Relaxed structures from a DFT study of an O vacancy near the interface of nitrided SiO2 on the polar faces of 4H-SiC

They can include metastable forms and reference structures, such as a clean host or a free molecule. Learned potentials proposed many of the starting structures, and made any amorphous part.

A periodic cell (C83H3N13O61Si122, charge +1, net moment 1 μB), relaxed in HSE06:
282
Lattice="11.0972 0 0 -0.4268 11.089 0 -0.4669 -0.38 26.8402" pbc="T T T"
C 7.96 0.645 0.648
C 2.034 2.032 0.744
C 3.283 7.267 0.715
C 0.191 7.901 0.704
C 10.106 2.883 0.797
C 6.327 6.495 0.774
C 1.195 5.024 0.876
N 8.362 8.755 0.928
N 5.397 9.532 0.911
N 10.535 10.936 0.923
N 4.998 1.347 0.959
N 7.091 3.573 0.982
N 4.186 4.254 0.999
N 9.24 5.793 1.032
N 2.442 10.216 0.966
Si 5.017 7.825 1.329
Si 10.036 9.251 1.325
Si 7.09 9.965 1.326
Si 1.572 0.292 1.387
Si 9.716 1.09 1.355
Si 6.67 1.871 1.391
Si 3.758 2.561 1.404
Si 0.748 3.297 1.436
Si 8.769 4.1 1.446
Si 2.934 5.485 1.441
Si 8.038 7.045 1.436
Si 1.982 8.517 1.358
Si 4.131 10.727 1.4
Si 5.837 4.747 1.454
Si -0.172 6.216 1.499
C 9.679 1.103 3.247
C 4.986 7.746 3.232
C 10.121 9.21 3.233
C 7.12 9.994 3.234
C 1.573 0.353 3.272
C 6.7 1.834 3.276
C 3.708 2.567 3.289
C 0.735 3.305 3.303
C 8.827 4.056 3.313
C 5.852 4.802 3.318
C 2.873 5.539 3.308
C -0.127 6.258 3.344
C 7.972 7.028 3.305
C 1.984 8.47 3.251
C 4.134 10.707 3.28
Si 6.269 0.115 3.909
Si 3.281 0.845 3.916
Si 0.295 1.578 3.907
Si 8.401 2.326 3.912
Si 5.421 3.067 3.924
Si 2.444 3.805 3.927
Si 10.54 4.532 3.94
Si 7.553 5.299 3.939
Si 4.576 6.035 3.924
Si 1.584 6.761 3.927
Si 9.684 7.511 3.927
Si 6.692 8.266 3.895
Si 3.702 8.98 3.889
Si 0.717 9.713 3.894
Si 8.833 10.456 3.875
C 6.272 0.118 5.804
C 3.288 0.854 5.806
C 0.299 1.587 5.795
C 8.41 2.33 5.802
C 5.429 3.075 5.809
C 2.443 3.815 5.81
C 10.546 4.546 5.817
C 7.555 5.302 5.817
C 4.577 6.041 5.808
C 1.585 6.771 5.814
C 9.685 7.516 5.81
C 6.691 8.259 5.795
C 3.708 8.984 5.793
C 0.725 9.716 5.789
C 8.835 10.458 5.775
Si 1.58 0.35 6.411
Si 9.689 1.09 6.406
Si 6.704 1.841 6.43
Si 3.725 2.582 6.423
Si 0.734 3.315 6.42
Si 8.831 4.063 6.418
Si 5.85 4.805 6.434
Si 2.873 5.543 6.426
Si -0.13 6.283 6.42
Si 7.977 7.028 6.431
Si 4.99 7.763 6.432
Si 2.006 8.494 6.435
Si 10.117 9.237 6.424
Si 7.126 9.978 6.421
Si 4.138 10.71 6.428
C 1.587 0.351 8.291
C 9.692 1.09 8.284
C 6.707 1.85 8.319
C 3.734 2.591 8.302
C 0.739 3.323 8.302
C 8.828 4.076 8.289
C 5.849 4.809 8.323
C 2.88 5.549 8.305
C -0.132 6.294 8.296
C 7.982 7.031 8.322
C 4.992 7.764 8.323
C 2.008 8.498 8.332
C 10.122 9.246 8.316
C 7.128 9.981 8.313
C 4.14 10.714 8.325
Si -0.112 -0.117 8.939
Si 7.988 0.617 8.938
Si 4.999 1.355 8.947
Si 2.038 2.066 8.895
Si 10.095 2.826 8.87
Si 7.133 3.581 8.942
Si 1.166 5.084 8.895
Si 9.27 5.792 8.937
Si 8.415 8.76 8.943
Si 4.145 4.316 8.956
Si 6.274 6.535 8.951
Si 3.289 7.267 8.965
Si 0.295 8.008 8.955
Si 5.421 9.483 8.953
Si 2.432 10.223 8.964
C 10.091 2.832 10.718
C -0.099 -0.103 10.843
C 7.994 0.628 10.835
C 4.998 1.361 10.845
C 2.053 2.061 10.757
C 7.143 3.592 10.837
C 1.17 5.103 10.757
C 9.275 5.795 10.838
C 6.279 6.542 10.846
C 8.421 8.774 10.836
C 4.15 4.324 10.865
C 3.283 7.265 10.874
C 0.287 8.008 10.862
C 5.418 9.478 10.854
C 2.43 10.223 10.879
Si 0.739 3.329 11.146
Si 9.718 1.14 11.427
Si 6.707 1.868 11.443
Si 8.871 4.059 11.437
Si 7.996 7.044 11.435
Si 7.125 9.994 11.448
Si 1.598 0.391 11.508
Si 3.711 2.597 11.468
Si 5.87 4.819 11.477
Si 2.847 5.537 11.495
Si -0.118 6.27 11.488
Si 4.99 7.748 11.496
Si 1.987 8.49 11.494
Si 10.13 9.272 11.464
Si 4.148 10.722 11.469
C 0.744 3.33 12.871
C 9.741 1.171 13.323
C 6.696 1.885 13.319
C 8.008 7.061 13.302
C 7.124 10.008 13.336
C 3.699 2.618 13.383
C 8.91 4.052 13.36
C 5.914 4.838 13.392
C 2.827 5.505 13.438
C -0.128 6.251 13.444
C 4.973 7.726 13.421
C 1.968 8.487 13.387
C 10.133 9.308 13.371
C 4.154 10.713 13.366
C 1.607 0.423 13.507
Si 6.279 0.159 13.946
Si 0.369 1.844 13.893
Si 8.425 2.358 13.914
Si 2.216 3.74 13.89
Si -0.367 4.383 13.893
Si 7.672 5.335 13.919
Si 9.687 7.589 13.949
Si 3.687 8.985 13.934
Si 8.831 10.544 13.899
Si 3.356 0.895 14.015
Si 5.437 3.138 13.984
Si 4.558 5.968 14.048
Si 6.708 8.265 13.965
Si 1.561 6.732 14.083
Si 0.725 9.755 14.075
C 0.733 3.307 15.186
H 6.723 8.267 15.446
O 7.955 5.468 15.54
O 8.628 10.7 15.543
O 3.703 0.984 15.638
O 8.443 2.174 15.561
O 3.469 8.96 15.558
N 6.367 0.412 15.71
O 4.567 5.691 15.694
N 9.509 7.807 15.668
N 5.426 3.127 15.754
N 0.723 9.463 15.845
N 1.592 6.81 15.864
Si 8.011 0.72 16.138
Si 5.121 1.487 16.277
H 0.716 3.284 16.274
Si 2.118 8.436 16.282
Si 8.973 6.357 16.421
Si 5.048 4.524 16.724
O 10.331 5.491 16.75
Si 10.446 8.824 16.705
Si 0.582 6.312 17.198
O 8.202 0.717 17.73
O 6.121 5.24 17.735
O 8.191 6.856 17.718
O 0.018 7.758 17.743
O 3.969 3.948 17.834
O 2.635 8.311 17.798
O 4.992 1.537 17.904
O 9.685 9.727 17.893
Si 6.834 6.476 18.481
O 1.12 5.721 18.637
O 5.897 7.799 18.599
Si 4.018 2.586 18.704
O 0.232 0.753 18.844
O 2.524 1.976 18.772
O 1.976 10.394 19.111
Si 7.587 0.514 19.163
Si 10.031 10.543 19.212
Si 2.48 8.864 19.281
O 6.104 10.42 19.282
Si 1.762 0.748 19.422
Si 5.531 8.929 19.687
O 7.28 1.942 19.799
O 9.036 0.042 20.042
O 7.378 6.112 19.952
Si 0.671 6.46 20.045
O 3.949 8.96 19.953
O 10.12 6.43 20.119
O 1.484 7.889 20.113
O 4.506 2.715 20.227
O 8.83 4.09 20.518
O -0.369 9.836 20.507
Si 8.769 5.718 20.674
O 1.626 0.805 21.047
Si 7.815 2.939 20.985
O 6.282 8.57 21.06
O 1.112 5.706 21.412
Si 5.11 2.622 21.717
O 6.488 3.496 21.7
Si 0.321 10.713 21.736
Si 9.074 0.418 21.803
O 8.657 1.939 21.943
O 5.554 1.124 22.168
O 8.572 6.085 22.222
O 7.596 10.475 22.334
O 10.523 0.253 22.424
Si 6.596 9.208 22.494
O 4.033 3.109 22.781
O 1.201 9.945 22.823
Si 1.256 5.751 23.022
O 5.276 9.798 23.172
O 7.331 8.131 23.379
Si 5.306 0.236 23.51
O 1.873 4.342 23.48
Si 7.73 6.579 23.492
O 2.262 6.923 23.482
O 6.401 5.683 23.684
O 3.725 0.237 23.758
O -0.126 5.982 23.803
Si 3.206 3.659 24.047
Si 2.062 10.38 24.15
O 4.569 7.305 24.616
O 6.158 0.754 24.791
O 4.196 4.688 24.79
Si 5.288 5.869 24.835
O 8.63 6.543 24.805
Si 2.982 7.524 24.789
O 2.609 9.076 24.886
O 1.56 0.145 25.134
O 2.697 2.535 25.085
Si 10.069 5.947 25.148
O 8.465 1.941 25.205
O 0.038 2.193 25.223
O 9.801 4.36 25.454
Si 7.608 0.567 25.569
Si 1.482 1.657 25.718
Si 9.739 2.774 25.806
O 2.555 6.738 26.141
O 6.091 5.907 26.223
O -0.323 7.04 26.163
H 0.76 4.654 26.625

A periodic cell (C83H3N13O61Si122), relaxed in HSE06:
282
Lattice="11.0972 0 0 -0.4268 11.089 0 -0.4669 -0.38 26.8402" pbc="T T T"
C 8.036 0.674 0.493
C 2.051 2.061 0.735
C 3.307 7.287 0.698
C 0.225 7.941 0.689
C 10.149 2.938 0.807
C 6.355 6.512 0.761
N 5.027 1.37 0.927
C 1.233 5.056 0.878
N 8.398 8.775 0.898
N 5.427 9.559 0.88
N 10.569 10.962 0.903
N 7.119 3.605 0.973
N 4.214 4.279 0.99
N 9.268 5.819 1.022
N 2.471 10.243 0.957
Si 9.748 1.124 1.301
Si 6.715 1.889 1.317
Si 5.045 7.849 1.298
Si 2.011 8.545 1.343
Si 10.067 9.28 1.31
Si 7.13 10.001 1.252
Si 1.599 0.318 1.371
Si 3.784 2.583 1.378
Si 0.783 3.33 1.441
Si 8.794 4.131 1.442
Si 5.864 4.771 1.447
Si 2.965 5.512 1.437
Si 8.065 7.069 1.415
Si 4.161 10.752 1.373
Si -0.142 6.245 1.479
C 9.7 1.128 3.21
C 6.734 1.847 3.225
C 5.008 7.769 3.209
C 2.007 8.492 3.238
C 10.142 9.234 3.218
C 7.147 10.025 3.185
C 1.594 0.374 3.258
C 3.732 2.585 3.268
C 0.762 3.33 3.303
C 8.847 4.083 3.307
C 5.874 4.823 3.309
C 2.899 5.56 3.303
C -0.104 6.284 3.328
C 7.994 7.052 3.287
C 4.159 10.729 3.257
Si 8.853 10.483 3.847
Si 6.295 0.137 3.875
Si 3.304 0.864 3.897
Si 0.314 1.599 3.887
Si 8.423 2.346 3.886
Si 5.449 3.08 3.895
Si 2.471 3.824 3.919
Si 10.562 4.557 3.929
Si 7.573 5.324 3.928
Si 4.6 6.058 3.911
Si 1.606 6.783 3.915
Si 9.704 7.535 3.912
Si 6.714 8.295 3.864
Si 3.725 9.002 3.87
Si 0.737 9.734 3.88
C 6.288 0.135 5.778
C 3.301 0.869 5.789
C 0.31 1.603 5.778
C 8.423 2.347 5.781
C 5.447 3.088 5.785
C 2.46 3.831 5.8
C 10.56 4.566 5.806
C 7.569 5.322 5.806
C 4.592 6.059 5.796
C 1.599 6.788 5.803
C 9.698 7.535 5.796
C 6.706 8.28 5.771
C 3.722 9.001 5.776
C 0.738 9.732 5.775
C 8.847 10.477 5.753
Si 1.591 0.367 6.397
Si 9.699 1.107 6.39
Si 6.719 1.856 6.413
Si 3.74 2.597 6.408
Si 0.746 3.332 6.407
Si 8.843 4.08 6.404
Si 5.863 4.819 6.42
Si 2.887 5.56 6.416
Si -0.118 6.302 6.41
Si 7.988 7.048 6.418
Si 5.005 7.781 6.417
Si 2.018 8.51 6.423
Si 10.127 9.256 6.41
Si 7.139 9.997 6.403
Si 4.153 10.726 6.41
C 1.59 0.364 8.276
C 9.695 1.103 8.27
C 6.713 1.861 8.303
C 3.741 2.603 8.287
C 0.743 3.336 8.289
C 8.833 4.088 8.277
C 5.854 4.82 8.309
C 2.885 5.562 8.294
C -0.127 6.309 8.286
C 7.987 7.044 8.311
C 4.998 7.776 8.309
C 2.012 8.511 8.32
C 10.125 9.26 8.303
C 7.133 9.994 8.298
C 4.146 10.726 8.307
Si -0.111 -0.105 8.93
Si 7.992 0.629 8.93
Si 5.003 1.365 8.935
Si 2.041 2.078 8.882
Si 10.098 2.837 8.861
Si 7.136 3.592 8.933
Si 4.15 4.327 8.946
Si 1.169 5.097 8.887
Si 9.273 5.804 8.93
Si 6.277 6.546 8.942
Si 0.297 8.022 8.949
Si 8.417 8.772 8.936
Si 5.426 9.494 8.943
Si 3.293 7.279 8.955
Si 2.436 10.235 8.951
C 2.047 2.069 10.742
C 10.086 2.836 10.709
C 1.166 5.111 10.748
C -0.109 -0.095 10.835
C 7.989 0.635 10.827
C 4.993 1.367 10.83
C 7.139 3.599 10.827
C 9.274 5.803 10.832
C 6.275 6.546 10.839
C 8.414 8.781 10.829
C 5.414 9.484 10.843
C 4.147 4.331 10.855
C 3.28 7.272 10.862
C 0.279 8.02 10.858
C 2.424 10.231 10.861
Si 0.733 3.337 11.137
Si 9.709 1.146 11.431
Si 6.7 1.875 11.437
Si 8.867 4.065 11.434
Si 7.991 7.05 11.433
Si 1.589 0.397 11.497
Si 3.705 2.602 11.458
Si 5.865 4.823 11.478
Si 2.844 5.543 11.49
Si -0.12 6.28 11.489
Si 4.985 7.753 11.494
Si 1.984 8.498 11.486
Si 10.117 9.283 11.472
Si 7.119 10.002 11.451
Si 4.14 10.727 11.458
C 0.73 3.334 12.861
C 9.723 1.175 13.33
C 6.679 1.888 13.307
C 7.996 7.063 13.298
C 7.104 10.014 13.337
C 4.132 10.714 13.348
C 3.683 2.616 13.366
C 8.9 4.053 13.351
C 5.902 4.833 13.394
C 2.818 5.507 13.429
C -0.131 6.258 13.447
C 4.962 7.724 13.418
C 1.96 8.491 13.372
C 10.104 9.317 13.38
C 1.585 0.421 13.482
Si 6.248 0.166 13.944
Si 0.354 1.845 13.884
Si 8.403 2.361 13.92
Si 2.205 3.739 13.879
Si -0.377 4.387 13.892
Si 7.662 5.335 13.919
Si 3.675 8.987 13.932
Si 8.796 10.559 13.941
Si 3.327 0.891 13.994
Si 5.416 3.129 13.992
Si 9.672 7.59 13.96
Si 6.695 8.268 13.966
Si 4.546 5.961 14.056
Si 1.564 6.743 14.09
Si 0.706 9.751 14.064
C 0.728 3.303 15.175
H 6.71 8.265 15.446
O 7.956 5.46 15.531
O 3.624 0.968 15.616
O 8.382 2.193 15.558
O 3.468 8.953 15.555
O 8.541 10.743 15.576
N 6.288 0.419 15.689
O 4.532 5.666 15.695
N 9.493 7.793 15.674
N 5.357 3.102 15.756
N 0.71 9.448 15.811
N 1.629 6.822 15.873
Si 7.912 0.76 16.186
Si 5.033 1.464 16.29
H 0.711 3.275 16.262
Si 2.108 8.474 16.299
Si 8.98 6.332 16.428
Si 4.983 4.487 16.739
O 10.354 5.461 16.695
Si -0.637 8.796 16.709
Si 0.601 6.276 17.178
O 6.086 5.176 17.722
O 8.199 6.766 17.743
O 0.017 7.697 17.722
O 7.916 0.87 17.766
O 3.881 3.913 17.831
O 2.536 8.546 17.834
O 4.841 1.505 17.903
O 9.778 9.7 17.869
Si 6.851 6.353 18.518
O 1.148 5.675 18.606
O 5.938 7.683 18.682
Si 3.947 2.575 18.761
O 0.224 0.653 18.914
O 2.47 1.984 19.048
Si 7.582 0.377 19.256
O 5.961 10.362 19.27
Si 9.959 10.462 19.284
Si 2.434 8.892 19.394
O 2.026 10.447 19.529
Si 1.651 0.76 19.681
Si 5.513 8.856 19.716
O 8.486 10.769 19.802
O 7.42 5.829 19.93
Si 0.667 6.386 20.025
O 3.928 8.768 19.991
O 7.4 1.722 20.125
O 10.129 6.212 20.117
O 1.396 7.853 20.091
O 4.611 2.806 20.207
Si 8.787 5.52 20.739
O -0.474 9.846 20.67
O 8.898 3.893 20.83
O 6.263 8.514 21.099
O 1.28 0.912 21.268
Si 7.907 2.702 21.322
O 1.186 5.671 21.389
Si 5.113 2.601 21.723
O 6.532 3.363 21.889
Si 0.092 10.714 21.946
O 5.401 1.052 22.12
O 8.561 6.122 22.212
O 7.556 10.448 22.349
O 8.659 1.856 22.477
Si 6.568 9.195 22.511
O 3.986 3.11 22.746
O 1.199 9.944 22.85
O 10.436 0.029 22.971
Si 1.299 5.782 22.992
Si 8.876 0.405 23.195
O 5.224 9.76 23.198
O 7.275 8.123 23.443
Si 5.264 0.207 23.493
O 1.845 4.371 23.525
Si 7.727 6.587 23.491
O 2.347 6.918 23.452
O 6.417 5.661 23.694
O -0.085 6.12 23.742
O 3.715 0.229 23.877
Si 3.192 3.659 24.027
Si 2.031 10.365 24.178
O 6.197 0.803 24.7
O 4.597 7.3 24.671
O 4.203 4.672 24.776
Si 5.301 5.848 24.835
O 8.656 6.554 24.793
Si 3.005 7.523 24.788
O 2.582 9.056 24.92
O 2.661 2.543 25.07
Si 10.139 6.061 25.1
O 1.532 0.136 25.175
O -0.018 2.175 25.23
Si 7.72 0.81 25.334
O 8.341 2.346 25.319
O 9.994 4.483 25.479
Si 1.454 1.663 25.704
Si 9.771 2.924 25.836
O 2.559 6.719 26.134
O -0.283 7.146 26.134
O 6.115 5.871 26.221
H 0.805 4.684 26.629
